Relaxed crystal structures

Sc2SiTe4 (C2/m), relaxed in r2SCAN+rVV10:
{"group": "C2/m", "cell": {"a": 15.199, "b": 4.118, "c": 7.184, "beta": 116.66}, "sites": [["Sc", "4i", 0.261, 0, 0.2784], ["Si", "2a", 0, 0, 0], ["Te", "4i", 0.1184, 0, 0.4497], ["Te", "4i", 0.3688, 0, 0.0264]]}

Sc2GeSe4 (C2/m), relaxed in r2SCAN+rVV10:
{"group": "C2/m", "cell": {"a": 14.459, "b": 3.87, "c": 6.705, "beta": 115.92}, "sites": [["Sc", "4i", 0.2647, 0, 0.2783], ["Ge", "2a", 0, 0, 0], ["Se", "4i", 0.1264, 0, 0.455], ["Se", "4i", 0.3621, 0, 0.0157]]}

Y2GeTe4 (C2/m), relaxed in r2SCAN+rVV10:
{"group": "C2/m", "cell": {"a": 15.703, "b": 4.318, "c": 7.574, "beta": 117.35}, "sites": [["Y", "4i", 0.2629, 0, 0.2775], ["Ge", "2a", 0, 0, 0], ["Te", "4i", 0.1155, 0, 0.4424], ["Te", "4i", 0.371, 0, 0.0257]]}

PbSc2Te4 (C2/m), relaxed in r2SCAN+rVV10:
{"group": "C2/m", "cell": {"a": 16.403, "b": 4.216, "c": 7.235, "beta": 114.07}, "sites": [["Sc", "4i", 0.2574, 0, 0.2767], ["Pb", "2a", 0, 0, 0], ["Te", "4i", 0.1321, 0, 0.4734], ["Te", "4i", 0.3537, 0, 0.0124]]}

Y2SnTe4 (C2/m), relaxed in r2SCAN+rVV10:
{"group": "C2/m", "cell": {"a": 16.38, "b": 4.383, "c": 7.599, "beta": 115.84}, "sites": [["Y", "4i", 0.2619, 0, 0.2768], ["Sn", "2a", 0, 0, 0], ["Te", "4i", 0.1236, 0, 0.4558], ["Te", "4i", 0.3627, 0, 0.0177]]}
